Relaxed structures from a DFT study of interstitial C near the interface of SiO2 on the polar faces of 4H-SiC

They can include metastable forms and reference structures, such as a clean host or a free molecule. Learned potentials proposed many of the starting structures, and made any amorphous part.

A periodic cell (C92H8O63Si120, charge -1, net moment 1 μB), relaxed in r2SCAN:
283
Lattice="11.0972 0 0 -0.4268 11.089 0 -0.8096 0.6209 25.9901" pbc="T T T"
C 7.968 1.024 0.747
C 4.927 1.629 0.673
C 10.051 3.046 0.74
C 4.081 4.616 0.736
C 6.165 6.832 0.726
C 3.173 7.584 0.671
C 8.268 9.008 0.678
C 10.849 0.093 0.752
C 1.921 2.332 0.796
C 7.058 3.874 0.782
C 1.21 5.27 0.753
C 9.259 6.031 0.775
C 0.208 8.271 0.79
C 5.306 9.797 0.792
C 2.317 10.524 0.775
Si 6.599 2.163 1.343
Si 3.644 2.891 1.314
Si 5.757 5.099 1.327
Si 7.881 7.287 1.312
Si 4.89 8.062 1.338
Si 7.038 10.302 1.272
Si 1.467 0.628 1.387
Si 0.666 3.573 1.354
Si 8.772 4.297 1.36
Si 2.85 5.844 1.378
Si -0.116 6.524 1.359
Si 1.913 8.79 1.364
Si 9.989 9.472 1.35
Si 4.036 11.028 1.359
Si 9.653 1.359 1.475
C 6.612 2.136 3.242
C 3.636 2.868 3.231
C 8.769 4.34 3.248
C 5.772 5.095 3.243
C 7.91 7.294 3.215
C 4.904 8.054 3.235
C 10.018 9.501 3.244
C 7.053 10.295 3.193
C 1.483 0.643 3.273
C 9.625 1.378 3.319
C 0.649 3.594 3.257
C 2.808 5.846 3.268
C -0.171 6.544 3.253
C 1.924 8.785 3.256
C 4.049 11.017 3.25
Si 6.623 8.55 3.827
Si 6.187 0.414 3.859
Si 3.199 1.154 3.877
Si 0.233 1.884 3.913
Si 8.321 2.62 3.878
Si 5.334 3.373 3.866
Si 2.366 4.108 3.861
Si 10.478 4.828 3.874
Si 7.474 5.575 3.856
Si 4.504 6.328 3.88
Si 1.522 7.058 3.886
Si 9.618 7.774 3.856
Si 3.63 9.288 3.873
Si 0.634 10.006 3.881
Si 8.749 10.736 3.883
C 6.617 8.55 5.737
C 6.189 0.403 5.76
C 3.201 1.151 5.782
C 0.22 1.885 5.797
C 8.318 2.62 5.769
C 5.336 3.366 5.769
C 2.361 4.108 5.768
C 10.467 4.837 5.767
C 7.474 5.582 5.756
C 4.49 6.333 5.775
C 1.509 7.064 5.778
C 9.61 7.79 5.757
C 3.629 9.287 5.775
C 0.638 10.015 5.781
C 8.746 10.743 5.773
Si 1.496 0.654 6.407
Si 9.599 1.383 6.382
Si 6.608 2.124 6.382
Si 3.633 2.875 6.4
Si 0.657 3.615 6.388
Si 8.754 4.348 6.372
Si 5.762 5.097 6.378
Si 2.786 5.833 6.397
Si -0.199 6.565 6.376
Si 7.892 7.314 6.36
Si 4.913 8.057 6.385
Si 1.925 8.788 6.399
Si 10.029 9.515 6.392
Si 7.037 10.264 6.391
Si 4.056 11.01 6.398
C 7.881 7.324 8.244
C 1.492 0.661 8.301
C 9.593 1.382 8.262
C 6.601 2.117 8.27
C 3.631 2.876 8.301
C 0.657 3.619 8.27
C 8.749 4.347 8.257
C 5.75 5.102 8.263
C 2.777 5.835 8.297
C -0.2 6.573 8.257
C 4.907 8.06 8.282
C 1.923 8.792 8.292
C 10.026 9.525 8.285
C 7.033 10.271 8.291
C 4.053 11.012 8.299
Si 7.011 3.848 8.849
Si 9.177 6.105 8.835
Si 7.891 0.909 8.921
Si 4.901 1.643 8.947
Si 1.924 2.393 8.93
Si 10.053 3.097 8.857
Si 4.052 4.601 8.926
Si 1.066 5.339 8.916
Si 6.183 6.825 8.898
Si 3.206 7.563 8.923
Si 0.212 8.293 8.907
Si 8.312 9.037 8.908
Si 5.327 9.779 8.93
Si 2.347 10.517 8.923
Si -0.651 11.257 8.911
C 10.059 3.089 10.72
C 6.996 3.842 10.703
C 9.171 6.114 10.687
C 7.889 0.918 10.836
C 1.918 2.405 10.837
C 4.051 4.606 10.833
C 1.06 5.34 10.827
C 6.178 6.827 10.799
C 3.204 7.569 10.828
C 0.204 8.292 10.802
C 8.307 9.04 10.807
C 5.321 9.782 10.836
C 2.337 10.522 10.813
C -0.659 11.269 10.807
C 4.893 1.645 10.878
Si 8.742 4.349 11.116
Si 1.481 0.672 11.417
Si 5.782 5.089 11.402
Si -0.249 6.558 11.408
Si 7.892 7.296 11.402
Si 1.907 8.798 11.429
Si 10.023 9.539 11.408
Si 7.031 10.275 11.45
Si 9.596 1.421 11.461
Si 6.616 2.159 11.466
Si 3.613 2.897 11.503
Si 0.611 3.617 11.457
Si 2.775 5.845 11.452
Si 4.91 8.06 11.472
Si 4.031 10.995 11.488
C 8.744 4.337 12.841
C 1.479 0.677 13.274
C 5.821 5.081 13.285
C 2.79 5.864 13.348
C -0.281 6.534 13.313
C 7.906 7.27 13.301
C 1.883 8.798 13.307
C 10.021 9.557 13.281
C 7.025 10.278 13.338
C 9.588 1.451 13.441
C 6.624 2.175 13.407
C 0.569 3.623 13.404
C 4.92 8.058 13.417
C 4.02 10.98 13.409
C 3.59 2.919 13.463
Si 7.643 5.437 13.816
Si 8.362 2.877 13.9
Si 10.203 4.791 13.863
Si 4.555 6.303 13.926
Si 1.428 7.072 13.9
Si 9.6 7.816 13.87
Si 0.621 10.047 13.899
Si 8.732 10.777 13.943
Si 6.169 0.421 13.975
Si 3.165 1.148 13.97
Si 0.228 1.876 13.998
Si 5.349 3.416 13.979
Si 2.255 4.197 14.013
Si 6.663 8.526 13.974
Si 3.558 9.22 14.053
C 8.729 4.406 15.165
H 1.27 7.147 15.345
O 9.532 7.953 15.503
O 0.667 10.222 15.546
O 6.036 0.391 15.589
O 2.951 1.035 15.601
O 5.49 3.641 15.613
O 1.998 4.509 15.611
O 4.771 6.182 15.559
O 6.976 8.566 15.608
O 8.729 10.522 15.576
O 0.422 1.673 15.661
O 3.328 8.959 15.676
Si 8.471 9.014 16.146
Si 1.522 0.561 16.23
H 8.712 4.448 16.251
Si 5.154 4.934 16.532
Si 2.361 5.162 17.05
Si 6.171 0.747 17.145
H 10.357 1.75 17.127
O 2.412 6.777 17.097
Si 3.039 8.277 17.14
O 7.394 1.788 17.283
O 3.834 4.601 17.405
O 4.832 1.476 17.703
O 6.232 5.322 17.664
O 8.703 8.973 17.717
O 1.623 0.444 17.83
O 4.475 8.224 17.869
O 6.017 10.428 17.912
O 9.934 1.499 17.96
O 2.019 9.13 18.069
O 1.382 4.55 18.168
Si 8.533 2.157 18.37
O 8.655 3.781 18.462
O 8.872 6.487 18.665
Si 5.522 9.106 18.715
Si 8.338 7.995 18.948
Si 1.423 10.356 18.953
Si 4.491 2.243 19.095
O 6.729 8.099 19.09
O 2.928 2.621 19.184
Si 5.831 5.062 19.258
O 5.426 3.508 19.371
Si 8.646 5.075 19.444
Si 1.79 3.712 19.509
O -0.007 10.081 19.64
H 4.792 5.961 19.744
O 8.048 1.489 19.763
O 0.452 2.954 20.02
O 7.186 5.223 20.131
O 4.83 9.608 20.077
O 4.902 1.204 20.247
O 2.454 10.688 20.177
O 9.034 8.569 20.267
O 2.32 4.766 20.63
O 9.765 4.846 20.57
Si 3.995 10.833 20.713
Si 10.022 9.727 20.807
Si -0.531 3.563 21.17
Si 8.573 1.198 21.264
O 9.111 10.982 21.268
O 0.837 6.725 21.622
O 9.503 2.466 21.664
Si 1.587 5.316 21.987
O -0.283 9.106 22.068
O 7.268 1.035 22.228
O 0.461 4.152 22.294
O 4.404 10.85 22.277
Si 0.055 7.657 22.69
O 9.723 6.91 23.041
Si 5.964 0.589 23.123
O 2.575 5.649 23.179
O 5.194 1.814 23.852
O 8.63 4.429 24.022
O 1.006 7.871 24
Si 9.488 5.827 24.227
O 2.638 1.422 24.35
O 9.731 2.027 24.283
O 3.867 8.211 24.281
O 6.555 8.217 24.308
O 2.253 9.997 24.343
O 8.612 10.394 24.312
O 6.072 10.698 24.291
O -0.057 11.207 24.346
O 3.471 3.735 24.384
O -0.076 5.317 24.484
O 4.722 5.917 24.487
Si 3.066 5.266 24.749
Si 3.941 2.283 24.779
Si 5.183 7.419 24.844
Si 2.337 8.449 24.771
Si 7.212 9.667 24.81
Si 1.448 11.234 24.921
Si 9.578 11.618 24.872
Si 8.76 3.118 25.011
O 7.443 2.107 25.335
O 8.696 6.727 25.326
C 0.94 5.558 25.363
H 1.074 2.956 25.689
H 6.208 4.513 25.676
H -0.596 8.87 25.684
H 4.444 10.413 25.69

A periodic cell (C92H8O63Si120, charge -1, net moment 1 μB), relaxed in r2SCAN:
283
Lattice="11.0972 0 0 -0.4268 11.089 0 -0.8096 0.6209 25.9901" pbc="T T T"
C 4.075 4.651 0.515
C 4.927 1.629 0.645
C 3.167 7.612 0.633
C 7.955 1.026 0.74
C 6.166 6.861 0.71
C 8.272 9.024 0.699
C 10.848 0.108 0.761
C 1.886 2.375 0.757
C 10.003 3.046 0.776
C 7.035 3.88 0.783
C 1.016 5.318 0.778
C 9.185 6.053 0.81
C 0.178 8.282 0.797
C 5.299 9.809 0.786
C 2.312 10.548 0.76
Si 3.623 2.913 1.216
Si 2.761 5.842 1.21
Si 6.591 2.168 1.342
Si 0.608 3.595 1.349
Si 5.739 5.123 1.287
Si 4.875 8.075 1.328
Si 1.892 8.803 1.339
Si 7.029 10.313 1.271
Si 1.459 0.661 1.373
Si 8.738 4.308 1.391
Si -0.204 6.564 1.423
Si 7.86 7.313 1.35
Si 9.982 9.492 1.368
Si 4.028 11.038 1.355
Si 9.629 1.363 1.489
C 6.592 2.144 3.235
C 3.62 2.895 3.159
C 5.734 5.107 3.2
C 2.767 5.841 3.158
C 7.877 7.314 3.237
C 4.878 8.065 3.219
C 1.902 8.796 3.232
C 7.032 10.304 3.194
C 4.032 11.029 3.24
C 1.467 0.661 3.258
C 9.6 1.38 3.328
C 0.615 3.597 3.258
C 8.736 4.347 3.267
C -0.227 6.566 3.288
C 9.998 9.514 3.256
Si 3.183 1.176 3.846
Si 5.307 3.384 3.836
Si 2.338 4.12 3.814
Si 4.454 6.333 3.832
Si 1.495 7.061 3.845
Si 6.591 8.563 3.832
Si 6.168 0.423 3.855
Si 0.209 1.891 3.913
Si 8.298 2.625 3.883
Si 10.447 4.835 3.884
Si 7.441 5.587 3.851
Si 9.583 7.794 3.883
Si 3.604 9.298 3.859
Si 0.618 10.02 3.872
Si 8.726 10.744 3.891
C 5.312 3.374 5.744
C 2.34 4.116 5.736
C 7.443 5.589 5.749
C 4.457 6.337 5.739
C 6.589 8.558 5.738
C 6.168 0.41 5.753
C 3.182 1.166 5.757
C 0.198 1.887 5.795
C 8.295 2.623 5.77
C 10.442 4.841 5.771
C 1.491 7.066 5.75
C 9.583 7.801 5.772
C 3.605 9.296 5.76
C 0.619 10.022 5.773
C 8.722 10.747 5.778
Si 1.479 0.661 6.398
Si 9.578 1.387 6.382
Si 6.584 2.131 6.373
Si 3.611 2.886 6.381
Si 0.638 3.62 6.376
Si 8.728 4.354 6.369
Si 5.731 5.104 6.36
Si 2.761 5.836 6.377
Si -0.218 6.571 6.368
Si 7.864 7.32 6.36
Si 4.884 8.06 6.37
Si 1.905 8.79 6.385
Si 10.009 9.524 6.395
Si 7.014 10.27 6.391
Si 4.034 11.019 6.384
C 5.727 5.105 8.248
C -0.215 6.576 8.25
C 7.861 7.327 8.242
C 1.478 0.664 8.293
C 9.575 1.385 8.26
C 6.58 2.121 8.262
C 3.612 2.879 8.286
C 0.642 3.621 8.261
C 8.729 4.351 8.252
C 2.758 5.836 8.282
C 4.886 8.06 8.269
C 1.905 8.792 8.281
C 10.01 9.53 8.285
C 7.013 10.274 8.289
C 4.033 11.015 8.287
Si 6.992 3.852 8.84
Si 9.161 6.108 8.829
Si 7.872 0.913 8.916
Si 4.881 1.646 8.937
Si 1.909 2.395 8.922
Si 10.037 3.101 8.851
Si 4.033 4.603 8.916
Si 1.051 5.341 8.909
Si 6.163 6.826 8.89
Si 3.187 7.561 8.914
Si 0.196 8.295 8.902
Si 8.295 9.041 8.904
Si 5.307 9.779 8.921
Si 2.33 10.518 8.915
Si -0.665 11.261 8.908
C 10.047 3.089 10.715
C 6.982 3.842 10.694
C 9.159 6.114 10.681
C 7.876 0.917 10.831
C 1.906 2.403 10.832
C 4.036 4.604 10.826
C 1.049 5.338 10.822
C 6.163 6.825 10.791
C 3.19 7.565 10.823
C 0.191 8.29 10.796
C 8.294 9.04 10.802
C 5.307 9.78 10.829
C 2.325 10.519 10.807
C -0.67 11.269 10.804
C 4.879 1.644 10.87
Si 8.729 4.348 11.109
Si 1.47 0.67 11.413
Si 5.769 5.087 11.395
Si -0.26 6.556 11.401
Si 7.879 7.294 11.394
Si 1.894 8.795 11.423
Si 10.011 9.537 11.403
Si 7.018 10.274 11.445
Si 9.584 1.42 11.457
Si 6.603 2.158 11.457
Si 3.6 2.894 11.499
Si 0.6 3.615 11.456
Si 2.763 5.841 11.452
Si 4.898 8.056 11.466
Si 4.019 10.993 11.482
C 8.735 4.332 12.835
C 1.473 0.671 13.272
C 5.812 5.075 13.278
C -0.289 6.528 13.306
C 7.897 7.265 13.293
C 1.875 8.792 13.3
C 10.013 9.553 13.275
C 7.018 10.273 13.335
C 9.581 1.446 13.441
C 6.616 2.17 13.395
C 0.561 3.619 13.408
C 2.782 5.856 13.355
C 4.915 8.051 13.412
C 4.015 10.975 13.406
C 3.581 2.913 13.462
Si 7.633 5.432 13.809
Si 8.353 2.873 13.894
Si 10.193 4.787 13.86
Si 4.55 6.294 13.927
Si 1.419 7.066 13.899
Si 9.592 7.809 13.859
Si 0.614 10.04 13.894
Si 8.725 10.771 13.941
Si 6.165 0.419 13.97
Si 3.159 1.141 13.969
Si 0.223 1.869 13.999
Si 5.343 3.408 13.972
Si 2.247 4.189 14.026
Si 6.657 8.521 13.971
Si 3.552 9.211 14.042
C 8.717 4.402 15.16
H 1.259 7.14 15.346
O 9.532 7.941 15.491
O 0.665 10.208 15.542
O 6.05 0.409 15.586
O 2.952 1.022 15.602
O 5.497 3.623 15.605
O 1.999 4.482 15.633
O 4.783 6.164 15.558
O 6.98 8.556 15.606
O 8.727 10.511 15.574
O 0.428 1.658 15.662
O 3.324 8.941 15.662
Si 8.477 9 16.144
Si 1.526 0.541 16.234
H 8.699 4.442 16.246
Si 5.172 4.915 16.531
Si 6.207 0.728 17.148
H 10.383 1.739 17.095
Si 2.379 5.131 17.073
O 2.426 6.748 17.092
Si 3.066 8.243 17.123
O 7.426 1.772 17.309
O 3.859 4.578 17.41
O 4.865 1.43 17.735
O 6.262 5.285 17.658
O 8.738 8.945 17.711
O 4.523 8.175 17.807
O 1.21 11.495 17.833
O 9.982 1.487 17.938
O 6.072 10.389 17.871
O 2.072 9.1 18.071
O 1.433 4.538 18.232
Si 8.586 2.135 18.379
O 8.712 3.757 18.491
O 8.929 6.461 18.687
Si 5.564 9.06 18.656
Si 8.375 7.966 18.944
Si 1.459 10.318 18.953
Si 4.527 2.208 19.123
O 6.762 8.052 19.056
O 2.966 2.592 19.213
Si 5.874 5.027 19.257
O 5.471 3.471 19.381
Si 8.7 5.051 19.474
Si 1.837 3.688 19.571
H 4.831 5.924 19.741
O 0.043 10.007 19.653
O 8.133 1.444 19.771
O 4.846 9.563 19.998
O 0.495 2.941 20.088
O 7.226 5.198 20.131
O 2.49 10.658 20.177
O 4.936 1.169 20.283
O 9.039 8.559 20.273
O 9.809 4.833 20.614
O 2.374 4.695 20.725
Si 4.041 10.773 20.686
Si 10.072 9.671 20.825
Si -0.485 3.561 21.238
Si 8.656 1.159 21.274
O 9.214 10.96 21.295
O 9.544 2.449 21.699
O 0.978 6.675 21.733
Si 1.69 5.258 22.114
O -0.255 9.013 22.08
O 7.337 0.949 22.21
O 4.503 10.701 22.236
O 0.497 4.142 22.386
Si 0.145 7.602 22.758
O 2.906 5.624 23.115
Si 5.609 11.559 23.082
O 9.88 6.798 23.169
O 5.219 1.633 23.822
O 1.114 7.918 24.028
O 8.708 4.428 24.053
O 3.952 3.701 24.242
O 9.755 2.033 24.313
O 3.92 8.128 24.283
O 6.652 8.264 24.272
O 2.382 10.079 24.344
O 8.686 10.388 24.328
O 6.141 10.676 24.313
O -0.011 11.219 24.336
O 2.624 1.53 24.356
Si 9.523 5.836 24.435
O 5.118 5.948 24.371
Si 3.619 5.225 24.536
O 1.069 5.263 24.63
Si 4.043 2.211 24.753
Si 5.324 7.484 24.832
Si 2.422 8.519 24.767
Si 7.295 9.681 24.835
Si 1.492 11.284 24.907
Si 9.624 11.629 24.887
Si 8.77 3.12 25.032
O 7.436 2.116 25.331
C 0.024 5.585 25.315
O 8.479 6.717 25.348
H 1.007 3.013 25.651
H 6.251 4.5 25.679
H -0.65 8.854 25.692
H 4.454 10.436 25.683

A periodic cell (C92H8O63Si120, charge -1, net moment 1 μB), relaxed in r2SCAN:
283
Lattice="11.0972 0 0 -0.4268 11.089 0 -0.8096 0.6209 25.9901" pbc="T T T"
C 4.078 4.683 0.494
C 4.943 1.617 0.597
C 3.151 7.617 0.639
C 0.953 5.292 0.733
C 6.154 6.868 0.705
C 8.262 9.028 0.704
C 2.308 10.578 0.724
C 10.83 0.103 0.759
C 7.943 1.041 0.751
C 1.786 2.367 0.828
C 9.973 3.061 0.79
C 7.01 3.896 0.789
C 9.166 6.071 0.819
C 0.17 8.289 0.8
C 5.286 9.811 0.777
Si 3.561 2.891 0.963
Si 2.747 5.838 1.171
Si 6.568 2.176 1.345
Si 5.722 5.139 1.306
Si 4.863 8.082 1.328
Si 1.886 8.832 1.325
Si 7.015 10.323 1.267
Si 4.022 11.06 1.337
Si 1.435 0.659 1.386
Si 0.561 3.576 1.407
Si 8.71 4.321 1.395
Si -0.235 6.584 1.436
Si 7.84 7.326 1.355
Si 9.968 9.499 1.372
Si 9.619 1.366 1.494
C 2.739 5.84 3.127
C 6.582 2.155 3.238
C 3.625 2.903 3.161
C 5.721 5.118 3.207
C 7.864 7.323 3.241
C 4.865 8.074 3.217
C 1.893 8.81 3.224
C 7.02 10.312 3.192
C 4.023 11.042 3.227
C 1.457 0.663 3.269
C 9.591 1.39 3.333
C 0.599 3.615 3.283
C 8.722 4.361 3.271
C -0.235 6.575 3.292
C 9.989 9.523 3.259
Si 3.183 1.208 3.832
Si 5.28 3.385 3.834
Si 2.351 4.105 3.801
Si 4.436 6.339 3.82
Si 1.49 7.071 3.841
Si 6.578 8.574 3.833
Si 6.155 0.435 3.851
Si 0.203 1.896 3.917
Si 8.283 2.635 3.886
Si 10.434 4.846 3.898
Si 7.424 5.596 3.858
Si 9.571 7.808 3.887
Si 3.595 9.316 3.852
Si 0.611 10.03 3.879
Si 8.714 10.753 3.893
C 2.333 4.128 5.737
C 4.444 6.345 5.732
C 1.484 7.076 5.746
C 6.58 8.568 5.739
C 6.16 0.42 5.753
C 3.176 1.172 5.759
C 0.193 1.898 5.799
C 8.29 2.634 5.774
C 5.312 3.386 5.754
C 10.432 4.855 5.781
C 7.435 5.6 5.754
C 9.575 7.811 5.775
C 3.598 9.307 5.756
C 0.612 10.028 5.779
C 8.715 10.757 5.781
Si 1.478 0.671 6.398
Si 9.572 1.398 6.384
Si 6.577 2.143 6.375
Si 3.607 2.895 6.376
Si 0.635 3.632 6.378
Si 8.719 4.364 6.375
Si 5.721 5.111 6.361
Si 2.752 5.842 6.377
Si -0.224 6.582 6.371
Si 7.856 7.33 6.364
Si 4.873 8.069 6.366
Si 1.899 8.8 6.385
Si 10.002 9.534 6.398
Si 7.004 10.282 6.391
Si 4.025 11.031 6.383
C 7.856 7.337 8.245
C 1.473 0.673 8.297
C 9.57 1.394 8.264
C 6.576 2.129 8.267
C 3.607 2.889 8.289
C 0.637 3.631 8.265
C 8.723 4.361 8.258
C 5.72 5.117 8.252
C 2.752 5.846 8.285
C -0.219 6.586 8.254
C 4.879 8.068 8.27
C 1.901 8.8 8.284
C 10.004 9.539 8.289
C 7.008 10.283 8.291
C 4.028 11.024 8.29
Si 6.985 3.861 8.842
Si 9.156 6.118 8.832
Si 7.868 0.921 8.918
Si 4.876 1.655 8.938
Si 1.905 2.404 8.925
Si 10.033 3.11 8.854
Si 4.027 4.611 8.918
Si 1.047 5.349 8.912
Si 6.157 6.835 8.892
Si 3.182 7.569 8.917
Si 0.192 8.305 8.904
Si 8.29 9.05 8.907
Si 5.302 9.788 8.922
Si 2.326 10.527 8.916
Si -0.669 11.27 8.911
C 10.045 3.098 10.721
C 6.979 3.851 10.698
C 9.156 6.123 10.686
C 7.873 0.925 10.835
C 1.902 2.412 10.838
C 4.032 4.612 10.832
C 1.046 5.346 10.829
C 6.161 6.834 10.795
C 3.188 7.571 10.829
C 0.189 8.299 10.801
C 8.291 9.049 10.807
C 5.305 9.787 10.833
C 2.322 10.527 10.811
C -0.673 11.277 10.809
C 4.875 1.653 10.875
Si 8.727 4.357 11.112
Si 1.468 0.678 11.417
Si 5.765 5.096 11.397
Si -0.262 6.565 11.406
Si 7.877 7.303 11.398
Si 1.892 8.803 11.427
Si 10.009 9.546 11.406
Si 7.016 10.282 11.448
Si 9.582 1.428 11.46
Si 6.6 2.166 11.458
Si 3.596 2.904 11.505
Si 0.599 3.624 11.462
Si 2.759 5.847 11.461
Si 4.896 8.064 11.47
Si 4.017 11.001 11.484
C 8.734 4.341 12.839
C 1.473 0.679 13.278
C 5.811 5.082 13.282
C -0.289 6.537 13.313
C 7.897 7.273 13.299
C 1.875 8.799 13.306
C 10.012 9.561 13.28
C 7.017 10.281 13.341
C 9.581 1.455 13.446
C 6.615 2.178 13.397
C 0.561 3.628 13.421
C 2.779 5.862 13.37
C 4.915 8.057 13.417
C 4.016 10.982 13.41
C 3.579 2.922 13.473
Si 7.632 5.441 13.813
Si 8.352 2.881 13.897
Si 10.191 4.795 13.866
Si 4.55 6.301 13.934
Si 1.417 7.075 13.909
Si 9.592 7.818 13.863
Si 0.614 10.047 13.899
Si 8.725 10.78 13.944
Si 6.165 0.428 13.974
Si 3.16 1.148 13.974
Si 0.224 1.876 14.004
Si 5.344 3.414 13.974
Si 2.244 4.197 14.049
Si 6.658 8.529 13.977
Si 3.554 9.218 14.043
C 8.715 4.41 15.165
H 1.259 7.15 15.357
O 9.534 7.95 15.497
O 0.668 10.213 15.549
O 6.054 0.423 15.592
O 2.958 1.025 15.608
O 5.508 3.626 15.609
O 4.788 6.166 15.566
O 6.984 8.567 15.613
O 8.73 10.523 15.58
O 0.434 1.663 15.668
O 1.994 4.483 15.668
O 3.332 8.944 15.664
Si 8.482 9.012 16.148
Si 1.532 0.545 16.238
H 8.694 4.453 16.25
Si 5.185 4.917 16.533
H 10.403 1.763 17.071
Si 2.398 5.133 17.104
O 2.446 6.75 17.108
Si 3.092 8.244 17.123
Si 6.222 0.741 17.152
O 7.448 1.779 17.312
O 3.879 4.571 17.421
O 4.885 1.448 17.748
O 6.275 5.287 17.662
O 8.752 8.961 17.716
O 4.555 8.172 17.794
O 1.226 11.498 17.84
O 10.02 1.533 17.93
O 6.084 10.402 17.877
O 2.111 9.108 18.078
O 1.492 4.572 18.318
Si 8.611 2.146 18.376
O 8.719 3.77 18.509
O 8.947 6.477 18.692
Si 5.581 9.065 18.654
Si 8.396 7.984 18.951
Si 1.491 10.322 18.955
Si 4.559 2.209 19.148
O 6.784 8.067 19.066
O 2.996 2.595 19.267
Si 5.886 5.036 19.26
O 5.494 3.479 19.405
Si 8.706 5.071 19.478
Si 1.883 3.695 19.642
H 4.836 5.929 19.737
O 0.082 9.985 19.656
O 8.18 1.432 19.761
O 4.846 9.553 19.991
O 7.234 5.225 20.136
O 0.529 2.983 20.175
O 2.511 10.676 20.182
O 4.977 1.161 20.294
O 9.064 8.571 20.284
O 9.812 4.86 20.627
Si 4.063 10.768 20.695
Si -0.983 9.67 20.833
O 2.437 4.652 20.851
Si 8.692 1.147 21.266
Si -0.507 3.593 21.28
O 9.289 10.979 21.297
O 9.532 2.467 21.708
O 1.031 6.681 21.735
O -0.22 9.004 22.094
O 7.38 0.887 22.181
Si 1.665 5.244 22.16
O 4.531 10.675 22.239
O 0.425 4.206 22.471
Si 0.181 7.598 22.769
Si 5.649 11.539 23.069
O 9.933 6.775 23.191
O 2.566 5.508 23.464
O 5.323 1.651 23.78
O 8.801 4.461 24.1
O 1.127 7.812 24.065
O 2.81 1.392 24.16
O 4.191 3.716 24.176
O 9.709 2.033 24.306
O 5.086 5.997 24.303
O 3.917 8.172 24.285
O 6.658 8.263 24.276
O 2.278 10.024 24.31
O 8.717 10.369 24.338
O 6.17 10.672 24.314
O -0.003 11.312 24.303
Si 9.548 5.88 24.48
H 1.024 3.314 24.55
Si 3.682 5.16 24.603
Si 4.106 2.211 24.692
Si 5.311 7.51 24.827
Si 2.409 8.502 24.781
Si 7.314 9.675 24.842
Si 1.511 11.318 24.856
Si 9.627 11.642 24.887
Si 8.766 3.127 25.058
O 7.424 2.141 25.345
O -0.144 5.691 25.296
O 8.501 6.768 25.354
C 1.579 3.236 25.476
H 6.23 4.511 25.684
H -0.666 8.862 25.694
H 4.447 10.436 25.673
